Relaxed structures from a DFT study of one H2O molecule in amorphous ZrO2

They can include metastable forms, forms that only their symmetry keeps from distorting, and reference structures, such as a clean host or a free molecule. Many lattices were held, and may come from another functional. Learned potentials proposed many of the starting structures, and made any amorphous part.

A cell of the film with one added H2O (2 H, 73 O and 36 Zr atoms), relaxed in r2SCAN+rVV10:
111
Lattice="10.782 -0.2417 0.271 -0.2384 11.3992 0.0377 0.2715 0.0354 10.8581" pbc="T T T"
O 7.82 1.611 0.22
Zr 9.662 2.493 0.285
O 2.52 5.748 0.279
Zr 7.735 9.231 0.505
Zr 0.249 10.96 0.523
Zr 3.828 0.995 0.582
O 3.3 2.981 0.574
O 10.044 6.344 0.839
O 4.96 7.493 0.798
O 7.533 7.242 0.995
O 5.557 4.512 1.146
Zr 0.69 5.156 1.125
O 5.67 1.722 1.247
Zr 2.869 7.622 1.305
O 1.278 9.209 1.386
O 9.538 9.454 1.429
O 9.509 1.046 2.014
O 9.928 3.712 1.993
O 6.797 10.326 2.034
O 3.764 10.93 2.013
Zr 6.067 6.236 2.108
O 1.311 0.381 2.151
Zr 7.379 1.038 2.238
O 1.181 6.803 2.248
Zr 3.797 3.998 2.364
Zr 10.37 7.81 2.436
O 3.837 6.13 2.504
O 1.791 4.306 2.768
O 3.392 8.612 3.096
Zr 5.124 9.994 3.208
O 7.296 2.826 3.279
Zr 1.998 10.24 3.281
O 4.221 2.461 3.471
O 7.666 5.958 3.459
O 5.731 7.795 3.49
Zr 10.677 1.01 3.78
Zr 8.765 4.238 3.763
O 0.594 8.872 3.815
O 6.292 0.405 3.923
O 8.911 8.288 3.883
O 5.162 4.828 3.973
O 1.613 2.14 4.18
Zr 3.871 6.79 4.445
O 10.047 2.723 4.549
O 9.204 -0.174 4.588
O 3.433 10.848 4.633
O 10.296 5.361 4.688
Zr 5.672 2.922 4.773
Zr 1.087 4.123 4.766
O 0.765 11.192 4.799
Zr 7.266 7.75 4.861
O 5.841 9.564 5.159
O 2.388 5.81 5.396
Zr 10.035 9.43 5.422
Zr 7.415 -0.134 5.651
O 8.139 4.185 5.688
O 3.165 8.3 5.743
Zr 2.384 1.224 5.81
O 7.185 1.862 5.906
O 4.372 1.676 6.056
O 8.039 9.297 6.07
O 4.959 6.557 6.228
O 2.156 3.263 6.27
Zr 4.18 9.965 6.367
O 7.577 6.622 6.495
O 10.22 7.588 6.481
Zr 9.445 5.658 6.638
O 5.529 3.79 6.745
O 10.524 3.893 6.936
O 0.942 1.343 7.302
Zr 8.44 2.764 7.288
Zr 3.021 6.798 7.287
H 7.435 9.078 7.265
O 5.713 11.222 7.304
O 10.314 9.957 7.389
O 2.786 11.039 7.392
O 8.579 0.439 7.491
Zr 6.173 5.494 7.633
Zr 4.936 2.147 7.944
Zr 1.048 3.317 8.065
O 4.236 8.852 8.087
O 8.045 4.607 8.152
O 2.154 5.147 8.2
O 1.729 8.094 8.229
O 7.04 9.083 8.247
Zr 10.542 8.185 8.435
Zr 10.295 0.136 8.65
O 10.069 6.159 8.641
O 6.993 2.107 8.693
O 3.095 2.676 8.689
O 4.388 6.229 8.757
H 7.81 8.695 8.766
O 9.832 2.349 8.905
Zr 7.013 -0.083 9.033
Zr 2.553 9.88 9.082
O 5.348 3.908 9.29
O 6.817 6.554 9.401
O 0.487 10.074 9.434
O 5.133 0.818 9.694
Zr 3.41 4.493 9.715
Zr 5.339 8.029 9.694
O 8.958 8.213 9.739
O 8.562 10.783 9.992
O 0.311 1.186 10.215
O 0.886 3.939 10.238
Zr 8.708 6.109 10.159
O 3.409 8.591 10.387
O 6.189 9.783 10.408
O 2.458 11.276 10.553
Zr 6.688 3.143 10.694
O 8.424 4.186 10.858

A cell of the film with one added H2O (2 H, 73 O and 36 Zr atoms), relaxed in r2SCAN+rVV10:
111
Lattice="10.782 -0.2417 0.271 -0.2384 11.3992 0.0377 0.2715 0.0354 10.8581" pbc="T T T"
Zr 9.634 2.395 0.262
O 2.533 5.705 0.322
Zr 7.798 9.159 0.357
Zr 3.781 1.029 0.626
O 3.28 3.026 0.587
Zr 0.266 10.76 0.56
O 9.843 6.053 0.836
O 7.526 7.237 0.936
O 4.964 7.608 0.899
O 5.564 4.618 1.08
Zr 0.705 5.034 1.163
Zr 2.747 7.643 1.3
O 5.611 1.864 1.366
O 1.547 9.366 1.364
O 9.561 9.145 1.486
O 6.66 10.295 1.83
O 9.356 0.984 2.033
O 10.015 3.51 2.029
Zr 6.158 6.277 2.133
O 0.933 6.863 2.1
O 3.769 11.006 2.079
O 1.205 0.348 2.16
Zr 7.285 0.986 2.214
Zr 3.87 4.063 2.323
O 3.793 6.159 2.515
Zr 9.792 7.386 2.663
O 1.839 4.344 2.788
O 8.089 5.874 2.998
O 3.376 8.607 3.107
Zr 5.118 9.971 3.165
O 7.285 2.792 3.293
Zr 1.886 10.168 3.293
O 4.164 2.617 3.592
O 5.821 7.79 3.589
O 0.279 8.902 3.632
Zr 8.783 4.117 3.733
Zr 10.599 0.964 3.784
O 6.298 0.346 3.89
O 5.385 4.926 3.876
O 1.563 2.124 4.144
O 8.609 8.148 4.211
Zr 3.961 6.857 4.396
O 10.332 5.359 4.603
O 8.882 11.181 4.649
O 10.021 2.672 4.66
Zr 1.126 4.111 4.749
O 3.293 10.884 4.689
Zr 5.704 3 4.79
O 0.674 11.165 4.8
O 5.777 9.694 5.206
O 2.52 5.829 5.4
Zr 6.993 7.956 5.377
Zr 9.914 9.414 5.465
Zr 7.39 -0.102 5.749
Zr 2.397 1.225 5.737
O 8.09 4.284 5.654
O 3.291 8.352 5.68
O 7.2 1.907 5.912
O 4.416 1.62 6.051
O 2.208 3.289 6.236
O 5.168 6.692 6.185
O 7.942 9.423 6.384
Zr 4.149 10.079 6.416
O 10.265 7.592 6.467
Zr 9.478 5.704 6.574
O 5.444 3.829 6.717
O 7.662 6.676 6.746
O 10.552 3.925 6.903
Zr 8.521 2.793 7.25
Zr 3.083 6.872 7.214
O 0.975 1.391 7.253
O 10.355 9.954 7.402
O 8.63 0.526 7.549
O 2.832 11.139 7.506
O 5.757 11.275 7.461
Zr 6.209 5.465 7.654
Zr 4.944 2.138 7.927
O 1.814 8.265 7.883
Zr 1.073 3.368 8.044
O 4.336 8.851 8.059
O 8.089 4.599 8.17
O 2.114 5.256 8.246
Zr 10.574 8.158 8.464
Zr 10.422 0.127 8.647
O 7.016 2.236 8.606
O 10.099 6.1 8.575
O 3.097 2.729 8.672
O 4.398 6.224 8.696
O 9.899 2.347 8.907
Zr 7.193 0.155 9.145
Zr 2.587 9.855 9.09
O 5.346 3.939 9.266
O 6.783 6.509 9.419
O 0.542 10.091 9.409
H 1.361 6.797 9.609
Zr 3.422 4.518 9.698
O 9.008 8.092 9.742
O 5.273 1.038 9.839
Zr 5.311 7.945 9.762
O 6.386 9.648 9.935
Zr 8.682 5.987 10.047
O 8.695 10.739 9.973
O 0.949 7.556 10.069
O 0.863 3.907 10.238
O 0.307 1.1 10.302
O 3.432 8.526 10.348
O 2.511 11.314 10.515
Zr 6.612 3.106 10.68
H 0.232 7.122 10.682
O 8.4 4.04 10.84
O 7.965 1.479 10.933

A cell of the film with one added H2O (2 H, 73 O and 36 Zr atoms), relaxed in r2SCAN+rVV10:
111
Lattice="10.8604 0.1515 -0.11 0.1508 10.7587 0.045 -0.1126 0.0447 11.4632" pbc="T T T"
O 4.911 6.291 0.008
O 2.037 2.92 0.243
O 10.191 8.842 0.203
Zr 8.166 9.262 0.304
O 0.205 0.553 0.398
O 10.077 3.038 0.362
Zr 10.338 5.066 0.462
Zr 6.931 5.76 0.519
Zr 3.558 7.543 0.89
H 2.479 4.149 0.962
O 6.137 3.801 1.159
O 6.706 10.429 1.16
O 7.748 7.572 1.281
Zr 4.688 10.629 1.379
O 2.737 4.984 1.505
O 1.778 8.974 1.625
Zr 0.902 1.916 1.676
O 8.595 4.914 1.791
O 10.692 6.728 1.815
O 9.071 10.288 1.912
O 2.765 0.887 2.058
H 3.485 4.658 2.078
O 0.383 4.006 2.384
Zr 10.633 8.912 2.356
O 4.441 8.861 2.502
O 6.212 6.074 2.657
O 5.385 1.134 2.897
O 3.115 6.921 2.863
Zr 7.416 0.396 2.964
O 10.268 1.751 2.981
O 7.685 2.454 3.021
Zr 8.489 6.542 3.118
Zr 6.16 3.896 3.217
Zr 1.35 5.789 3.201
O 4.194 3.647 3.398
Zr 9.447 3.559 3.415
O 9.212 8.33 3.639
Zr 2.535 8.951 3.672
Zr 3.593 1.734 3.757
O 0.789 10.152 3.802
O 6.683 9.457 3.862
O 0.971 7.642 4.012
Zr 5.43 7.672 4.076
O 1.7 2.429 4.192
O 7.843 4.773 4.207
O 10.197 5.595 4.219
O 3.623 10.511 4.577
O 8.816 10.838 4.742
O 7.367 7.118 4.785
Zr 10.569 0.868 4.898
O 1.879 5.249 5.143
O 3.612 8.037 5.226
O 9.665 2.785 5.288
O 5.152 6.023 5.302
Zr 8.06 9 5.396
O 6.189 3.488 5.462
O 3.735 1.933 5.868
Zr 2.084 3.296 6.022
Zr 7.013 5.377 6.014
Zr 10.774 6.19 6.125
O 9.764 7.956 6.184
O 5.94 8.793 6.18
Zr 4.622 10.378 6.338
Zr 3.429 6.384 6.478
O 6.015 0.91 6.636
O 0.786 1.736 6.616
O 10.933 10.3 6.729
O 9.024 4.995 6.834
O 3.669 4.328 6.893
Zr 5.201 2.861 7.047
O 1.553 6.9 7.196
O 0.721 4.304 7.288
Zr 9.93 3.177 7.363
O 7.522 6.898 7.414
O 8.088 9.619 7.412
O 3.076 10.395 7.627
O 8.775 1.572 7.915
O 6.217 4.637 7.863
O 4.599 7.081 8.043
Zr 10.015 8.963 7.981
Zr 1.109 0.405 8.194
Zr 6.391 8.251 8.335
Zr 7.21 0.527 8.511
O 5.419 10.058 8.541
O 2.937 2.046 8.55
O 10.071 6.89 8.574
O 5.67 1.905 8.918
Zr 8.251 5.574 8.973
O 0.411 2.251 9.136
O 0.986 8.715 9.077
O 9.117 3.777 9.198
O 2.841 5.435 9.165
Zr 1.229 6.647 9.314
O 10.363 10.682 9.44
Zr 3.9 0.433 9.49
Zr 4.921 5.519 9.47
Zr 2.172 3.515 9.84
O 6.61 6.875 9.827
O 7.613 9.464 9.798
O 2.021 0.127 10.077
O 4.265 3.72 10.225
Zr 9.694 1.841 10.266
O 6.74 4.51 10.305
O 0.632 5.004 10.435
O 7.676 1.431 10.483
Zr 5.987 2.71 10.914
O 8.752 6.009 10.918
O 1.912 7.487 11.065
Zr 0.961 9.521 11.058
O 4.566 1.248 11.246
O 4.039 9.355 11.367

A cell of the film with one added H2O (2 H, 73 O and 36 Zr atoms), relaxed in r2SCAN+rVV10:
111
Lattice="10.8604 0.1515 -0.11 0.1508 10.7587 0.045 -0.1126 0.0447 11.4632" pbc="T T T"
O 1.917 2.712 -0.006
O 4.894 6.262 -0.011
O 10.182 8.786 0.185
Zr 8.174 9.22 0.259
O 10.073 3.05 0.424
O 0.204 0.537 0.475
Zr 10.327 5.08 0.457
Zr 6.901 5.756 0.565
Zr 3.518 7.492 0.791
H 2.911 2.994 0.909
O 6.696 10.358 1.102
O 6.095 3.825 1.226
O 7.741 7.579 1.302
Zr 4.689 10.549 1.343
O 1.765 8.936 1.588
Zr 0.955 1.927 1.72
O 8.582 4.909 1.816
O 3.211 3.115 1.908
O 10.549 6.731 1.869
O 9.058 10.269 1.856
H 3.335 4.073 2.069
O 2.82 6.079 2.069
O 2.724 0.581 2.174
Zr 10.641 8.901 2.308
O 0.425 4.038 2.377
O 4.334 8.643 2.445
O 6.209 6.113 2.697
O 5.394 1.128 2.813
Zr 7.421 0.412 2.9
O 10.288 1.784 2.975
O 7.695 2.469 3.051
Zr 8.53 6.572 3.118
Zr 6.196 3.947 3.301
Zr 1.265 5.779 3.265
Zr 9.449 3.569 3.412
Zr 2.531 9.198 3.59
Zr 3.648 1.78 3.715
O 9.289 8.364 3.672
O 1.132 7.7 3.846
O 6.701 9.47 3.819
O 0.752 10.191 3.831
O 4.404 3.634 3.967
Zr 5.486 7.723 4.106
O 1.731 2.368 4.237
O 7.882 4.826 4.218
O 10.205 5.64 4.301
O 3.742 10.512 4.598
O 8.791 10.896 4.676
O 7.431 7.17 4.81
Zr 10.547 0.899 4.935
O 3.545 7.846 4.905
O 1.915 5.216 5.168
O 9.7 2.828 5.301
O 5.246 6.043 5.346
Zr 8.123 9.055 5.364
O 6.453 3.5 5.626
O 3.803 1.899 5.912
Zr 2.147 3.251 6.055
Zr 7.095 5.432 6.055
O 5.829 8.818 6.144
Zr 10.754 6.213 6.226
O 9.777 7.984 6.257
Zr 3.441 6.359 6.381
Zr 4.649 10.503 6.403
O 0.808 1.716 6.622
O 6.075 0.964 6.689
O 10.734 10.371 6.786
O 3.718 4.342 6.936
O 9.067 5.017 6.902
Zr 5.282 2.91 7.064
O 1.59 6.897 7.184
O 7.994 9.715 7.306
Zr 9.95 3.179 7.4
O 0.79 4.279 7.38
O 7.584 6.968 7.452
O 3.076 10.373 7.643
O 8.739 1.628 7.936
O 6.273 4.712 7.926
O 4.582 7.079 7.994
Zr 9.796 8.974 8.142
Zr 1.052 0.34 8.178
Zr 6.33 8.246 8.288
Zr 7.209 0.561 8.527
O 2.911 2.045 8.524
O 10.054 6.895 8.613
O 5.46 10.095 8.622
O 5.663 1.947 8.954
Zr 8.218 5.578 9.021
O 0.884 8.773 9.001
O 0.358 2.203 9.108
O 2.837 5.493 9.201
O 9.135 3.803 9.258
Zr 1.222 6.705 9.276
Zr 3.865 0.448 9.529
Zr 4.901 5.524 9.453
O 10.306 10.709 9.514
Zr 2.117 3.547 9.713
O 7.884 9.345 9.657
O 6.56 6.912 9.822
O 1.987 0.111 10.054
O 4.224 3.726 10.233
Zr 9.682 1.87 10.319
O 6.722 4.516 10.357
O 7.654 1.422 10.525
O 0.631 5.065 10.459
Zr 5.931 2.735 10.959
O 8.713 6.031 10.951
O 1.911 7.605 10.951
Zr 0.913 9.562 11.036
O 4.509 1.266 11.306
O 4.074 9.395 11.274

A cell of the film with one added H2O (2 H, 73 O and 36 Zr atoms), relaxed in r2SCAN+rVV10:
111
Lattice="10.9329 -0.1221 0.1613 -0.1143 11.279 0.0718 0.1602 0.0705 10.8612" pbc="T T T"
Zr 5.703 0.962 0.092
Zr 4.096 4.733 0.114
O 5.122 10.071 0.23
O 1.707 11.143 0.168
O 4.443 2.694 0.4
Zr 10.162 4.544 0.42
O 6.123 7.613 0.403
O 10.129 1.393 0.713
O 3.621 6.687 0.713
O 2.832 8.949 0.724
O 8.029 3.591 0.753
Zr 9.54 7.839 0.918
O 1.629 2.406 1.086
O 0.898 5.531 1.119
Zr 8.836 11.017 1.119
O 8.671 5.904 1.211
O 0.499 8.318 1.222
O 5.818 5.157 1.279
O 7.24 0.712 1.578
H 7.629 3.448 1.651
Zr 4.599 8.359 1.686
O 4.702 0.705 1.892
O 8.427 9.154 1.965
Zr 1.488 9.951 1.987
O 3.41 4.45 2.058
Zr 3.405 2.259 2.224
O 10.215 3.71 2.407
Zr 0.257 1.95 2.593
O 10.407 11.072 2.656
O 2.083 0.554 2.906
O 6.021 9.32 2.859
Zr 1.55 5.04 2.969
Zr 6.122 0.032 3.242
O 9.49 7.139 3.172
O 3.13 9.298 3.198
O 7.032 3.888 3.313
Zr 5.235 5.076 3.305
O 4.558 7.035 3.25
Zr 8.685 5.12 3.45
O 1.564 7.054 3.389
O 1.813 3.073 3.61
O 4.532 3.003 3.815
O 7.103 6.443 3.758
Zr 7.711 8.42 3.835
O 0.72 9.491 3.948
O 8.1 10.703 4.172
O 4.517 0.11 4.44
O 10.813 5.252 4.432
O 3.038 5.311 4.512
O 6.808 1.279 4.693
Zr 3.119 7.496 4.662
Zr 10.097 10.609 4.748
Zr 2.604 10.852 4.731
O 10.79 1.371 4.807
Zr 10.8 7.399 4.777
O 8.679 3.968 5.192
O 9.324 8.738 5.183
Zr 6.732 3.128 5.424
O 5.473 4.789 5.374
O 6.58 9.169 5.44
Zr 3.311 3.486 5.461
O 2.591 1.374 5.909
O 1.386 7.542 6.027
O 3.275 9.254 5.97
O 4.439 7.037 6.24
O 0.823 10.702 6.157
Zr 7.322 11.143 6.232
O 1.269 3.569 6.272
Zr 10.365 4.466 6.259
O 9.565 6.391 6.442
O 4.889 2.556 6.527
Zr 0.524 1.468 6.715
O 9.335 11.205 6.725
Zr 5.312 8.749 6.895
O 5.353 10.952 6.994
O 7.44 1.733 7.069
O 7.065 4.305 7.286
O 3.513 4.624 7.314
Zr 5.408 5.546 7.369
Zr 1.551 9.106 7.355
Zr 4.093 0.986 7.451
O 9.954 2.802 7.466
O 0.265 5.481 7.83
O 7.522 9.719 7.932
O 6.342 7.265 7.995
O 10.478 8.651 8.124
O 2.587 10.754 8.103
Zr 1.778 4.262 8.335
O 2.083 2.187 8.44
Zr 8.113 3.044 8.382
Zr 9.706 6.719 8.479
O 10.814 0.542 8.786
Zr 9.354 10.26 8.75
O 4.785 9.1 8.854
O 2.135 8.418 9.18
O 4.519 0.728 9.425
O 8.757 4.978 9.421
O 5.673 5.114 9.513
O 0.378 3.594 9.84
O 2.637 5.364 9.796
Zr 6.602 9.054 9.767
O 7.216 2.205 9.937
O 8.4 7.688 9.908
Zr 3.385 10.175 9.912
Zr 1.004 1.573 10.18
O 7.768 10.748 10.221
O 10.796 6.599 10.299
Zr 7.216 5.884 10.698
O 10.033 9.797 10.712
Zr 1.947 7.2 10.833
H 7.807 2.932 10.983

A cell of the film with one added H2O (2 H, 73 O and 36 Zr atoms), relaxed in r2SCAN+rVV10:
111
Lattice="10.9329 -0.1221 0.1613 -0.1143 11.279 0.0718 0.1602 0.0705 10.8612" pbc="T T T"
Zr 5.713 1.1 0.116
Zr 4.069 4.742 0.097
O 1.754 11.167 0.172
O 5.129 10.113 0.26
O 4.324 2.705 0.372
Zr 10.291 4.649 0.359
O 6.124 7.653 0.413
O 10.112 1.368 0.62
O 3.644 6.703 0.694
O 2.839 8.967 0.721
Zr 9.524 7.844 0.928
O 1.555 2.419 1.109
O 0.99 5.577 1.09
O 8.6 5.718 1.141
O 5.851 5.108 1.213
O 0.496 8.337 1.216
Zr 8.819 11.062 1.164
O 7.127 0.572 1.574
Zr 4.583 8.357 1.7
O 4.664 0.762 1.924
O 8.384 9.143 1.965
Zr 1.483 9.972 1.985
O 3.411 4.47 2.061
Zr 3.334 2.272 2.223
O 10.218 3.815 2.281
Zr 0.167 1.955 2.614
O 10.458 11.014 2.635
O 2.075 0.559 2.925
H 8.193 2.432 2.851
O 5.991 9.295 2.902
O 8.893 1.76 3.033
Zr 1.555 5.05 2.968
O 9.503 7.095 3.088
O 4.549 6.998 3.24
O 3.144 9.304 3.197
Zr 6.015 -0.004 3.267
O 7.039 3.826 3.308
Zr 5.264 5.034 3.268
Zr 8.686 5.076 3.362
O 1.565 7.056 3.384
H 8.491 1.093 3.647
O 1.754 3.087 3.608
O 7.106 6.42 3.681
O 4.489 3.009 3.809
Zr 7.693 8.388 3.816
O 0.754 9.472 3.97
O 8.134 10.74 4.2
O 10.8 5.229 4.426
O 4.485 0.112 4.518
O 3.009 5.309 4.53
O 6.785 1.264 4.707
Zr 3.129 7.486 4.669
Zr 2.564 10.845 4.748
Zr 10.806 7.355 4.757
Zr 10.136 10.562 4.778
O 10.853 1.301 4.85
O 9.323 8.693 5.128
O 8.679 3.944 5.164
O 5.513 4.79 5.349
O 6.611 9.161 5.445
Zr 6.742 3.122 5.468
Zr 3.284 3.476 5.455
O 2.582 1.375 5.917
O 1.374 7.526 6.019
O 3.28 9.235 5.976
O 4.463 7.036 6.24
O 0.839 10.673 6.186
O 1.243 3.573 6.271
Zr 10.324 4.444 6.268
Zr 7.335 11.136 6.265
O 9.545 6.383 6.434
O 4.885 2.569 6.522
Zr 0.533 1.468 6.736
O 9.348 11.162 6.741
Zr 5.368 8.719 6.925
O 5.376 10.915 7.004
O 7.43 1.702 7.143
O 7.081 4.273 7.316
O 3.504 4.628 7.282
Zr 5.416 5.522 7.344
Zr 4.125 0.97 7.431
Zr 1.58 9.092 7.354
O 9.941 2.788 7.494
O 0.232 5.483 7.845
O 6.399 7.207 7.972
O 7.531 9.698 7.96
O 10.493 8.634 8.138
O 2.629 10.756 8.104
Zr 1.778 4.271 8.311
O 2.096 2.2 8.43
Zr 8.102 3.032 8.49
Zr 9.686 6.733 8.453
O 10.861 0.504 8.784
Zr 9.382 10.256 8.78
O 4.831 9.084 8.884
O 2.175 8.442 9.174
O 4.594 0.741 9.401
O 8.748 4.983 9.451
O 5.614 5.131 9.476
O 0.399 3.589 9.819
O 2.629 5.399 9.761
Zr 6.622 9.156 9.831
O 8.402 7.715 9.923
Zr 3.431 10.207 9.919
O 7.215 2.423 10.126
Zr 1.023 1.578 10.179
O 7.814 10.845 10.198
O 10.8 6.643 10.303
Zr 7.153 5.958 10.607
Zr 1.975 7.252 10.824
O 10.01 9.784 10.757

A cell of the film with one added H2O (2 H, 73 O and 36 Zr atoms), relaxed in r2SCAN+rVV10:
111
Lattice="10.9329 -0.1221 0.1613 -0.1143 11.279 0.0718 0.1602 0.0705 10.8612" pbc="T T T"
Zr 5.738 1.078 0.115
Zr 4.074 4.702 0.112
O 5.112 10.096 0.243
O 1.733 11.162 0.165
O 4.35 2.677 0.403
Zr 10.255 4.58 0.395
O 6.181 7.676 0.51
O 10.109 1.398 0.664
O 3.649 6.694 0.698
O 2.831 8.958 0.724
Zr 9.518 7.789 0.928
O 1.584 2.422 1.083
O 8.589 5.705 1.1
Zr 8.841 11.026 1.079
O 5.834 5.145 1.181
O 0.92 5.532 1.161
O 0.489 8.317 1.206
O 7.231 0.626 1.583
Zr 4.578 8.365 1.722
O 4.731 0.752 1.928
O 8.44 9.153 1.949
Zr 1.477 9.959 1.971
O 3.425 4.463 2.078
Zr 3.37 2.242 2.238
O 10.047 3.656 2.298
Zr 0.221 1.953 2.57
O 10.413 11.088 2.622
O 6.02 9.336 2.812
O 2.066 0.56 2.899
Zr 1.615 5.076 3.021
O 9.464 7.074 3.076
O 3.132 9.331 3.203
Zr 6.12 0.028 3.278
O 6.967 3.887 3.347
Zr 5.238 5.046 3.256
Zr 8.646 5.018 3.303
O 4.548 7.036 3.296
O 1.606 7.092 3.395
O 1.759 3.092 3.593
O 7.072 6.446 3.691
O 4.487 3.008 3.813
Zr 7.695 8.474 3.771
O 0.677 9.476 3.906
O 8.143 10.728 4.127
O 10.811 5.243 4.402
O 4.505 0.191 4.477
O 3.017 5.332 4.576
O 6.849 1.305 4.705
Zr 10.805 7.393 4.695
Zr 3.145 7.505 4.742
Zr 10.095 10.609 4.733
Zr 2.616 10.858 4.729
O 10.772 1.362 4.801
O 8.671 3.988 5.145
O 9.291 8.695 5.122
H 6.845 6.555 5.214
O 6.459 9.388 5.291
O 5.428 4.776 5.373
Zr 6.737 3.154 5.454
Zr 3.331 3.477 5.484
O 2.592 1.386 5.919
O 1.343 7.556 5.998
O 3.263 9.271 5.96
O 0.834 10.701 6.139
Zr 10.34 4.444 6.248
O 6.97 6.866 6.176
Zr 7.324 11.196 6.224
O 1.263 3.577 6.265
H 7.962 6.707 6.353
O 4.439 7.095 6.419
O 4.906 2.541 6.527
O 9.477 6.373 6.484
Zr 0.54 1.466 6.718
O 9.324 11.147 6.729
Zr 5.59 8.681 6.961
O 5.41 10.906 7.026
O 7.427 1.718 7.151
O 7.088 4.282 7.304
O 3.54 4.607 7.326
Zr 1.598 9.118 7.345
Zr 4.15 0.942 7.433
Zr 5.44 5.529 7.421
O 9.942 2.797 7.454
O 0.275 5.494 7.801
O 7.509 9.538 7.879
O 10.512 8.628 8.12
O 2.599 10.779 8.116
Zr 1.788 4.261 8.316
O 2.066 2.193 8.43
Zr 8.11 3.037 8.486
Zr 9.758 6.72 8.517
O 6.32 7.144 8.585
Zr 9.357 10.214 8.738
O 10.824 0.502 8.768
O 4.818 9.15 8.815
O 2.165 8.427 9.18
O 4.584 0.749 9.412
O 8.75 4.986 9.431
O 5.608 4.905 9.476
O 0.365 3.581 9.796
O 2.608 5.371 9.802
Zr 6.586 9.079 9.842
Zr 3.427 10.195 9.914
O 8.474 7.728 9.951
O 7.262 2.361 10.109
O 7.798 10.786 10.133
Zr 1.003 1.561 10.157
O 10.835 6.584 10.317
Zr 7.088 6 10.488
O 10.041 9.78 10.709
Zr 1.974 7.223 10.832

A cell of the film with one added H2O (2 H, 73 O and 36 Zr atoms), relaxed in r2SCAN+rVV10:
111
Lattice="11.0391 -0.1077 0.1213 -0.1052 10.7822 0.0279 0.1221 0.0259 10.953" pbc="T T T"
Zr 2.409 5.25 0.244
O 6.012 2.532 0.384
Zr 7.955 3.681 0.422
O 8.335 1.534 0.507
O 11.021 1.469 0.621
O 2.527 3.332 0.597
O 6.065 0.039 1.028
O 8.953 8.278 0.96
Zr 5.5 6.126 1.324
O 0.742 5.465 1.357
Zr 10.678 7.297 1.547
O 1.937 10.11 1.532
Zr 1.686 1.472 1.615
O 9.585 3.505 1.64
Zr 7.303 9.274 1.602
O 3.843 1.244 1.688
O 7.305 5.185 1.726
O 3.446 6.213 1.748
Zr 4.07 9.818 1.663
O 5.475 8.251 1.848
Zr 9.517 1.439 2.206
Zr 5.792 1.642 2.397
O 5.139 3.89 2.385
O 1.358 7.738 2.414
O 9.598 6.092 2.723
O 8.363 10.525 2.736
O 0.138 0.603 2.917
H 5.934 4.141 2.919
O 7.591 2.276 3.027
O 1.538 3.019 3.015
Zr 10.788 4.374 3.04
H 4.354 4.242 3.075
O 10.375 8.74 3.179
O 3.43 8.745 3.348
O 7.569 8.116 3.353
O 5.39 10.39 3.397
O 5.69 6.311 3.462
Zr 2.559 6.57 3.562
Zr 1.22 9.485 3.605
Zr 7.899 6.15 3.911
O 10.126 2.621 3.986
O 3.593 4.65 4.061
O 4.805 1.865 4.229
O 0.877 5.567 4.207
Zr 5.407 8.251 4.174
O 2.165 0.719 4.344
Zr 8.996 9.468 4.527
Zr 2.954 2.711 4.564
O 6.789 4.412 4.651
O 9.352 4.855 4.847
Zr 8.242 2.991 4.896
O 1.55 7.897 5.028
O 9.04 0.799 5.122
Zr 0.213 1.379 5.097
O 3.915 6.933 5.111
O 6.877 9.534 5.248
O -0.006 10.025 5.325
Zr 5.442 0.238 5.411
O 9.171 7.464 5.377
Zr 5.107 5.264 5.582
O 6.478 6.962 5.688
O 1.486 2.869 5.932
Zr 10.852 6.311 5.851
O 6.73 1.77 6.016
O 4.452 9.193 6.122
O 4.033 3.536 6.303
O 1.689 5.753 6.64
O 8.948 2.968 6.802
Zr 2.797 7.6 6.76
O 8.843 9.598 6.843
O 4.326 0.849 7.004
Zr 7.162 8.342 7.035
Zr 8.404 0.903 7.176
O 10.67 0.942 7.21
O 0.659 7.894 7.312
O 6.29 4.51 7.397
O 4.093 6.013 7.503
Zr 2.358 4.109 7.617
Zr 5.413 2.492 7.673
O 10.136 5.511 7.655
Zr 10.711 9.63 7.656
O 6.589 10.38 7.732
Zr 8.433 4.369 8.212
O 7.695 6.676 8.236
O 5.556 8.074 8.35
O 2.743 9.088 8.304
Zr 4.625 9.912 8.406
O 7.232 2.23 8.576
O 1.122 2.977 8.649
O 3.981 3.345 8.887
Zr 5.681 6.001 8.935
O 9.805 8.3 8.932
Zr 0.142 6.708 9.021
O 9.073 0.543 9.068
O 0.501 10.585 9.198
O 1.827 5.556 9.307
O 5.172 0.937 9.407
Zr 10.801 1.703 9.522
O 9.458 3.383 9.686
O 7.216 4.714 9.838
Zr 7.211 0.72 10.119
Zr 8.354 7.591 10.12
Zr 1.969 9.726 10.283
O 7.464 9.508 10.408
O 2.563 0.989 10.491
Zr 4.124 2.279 10.625
O 4.564 5.365 10.563
O 9.811 6.19 10.56
O 0.98 7.947 10.6
O 3.992 9.456 10.573
O 6.469 7.048 10.675
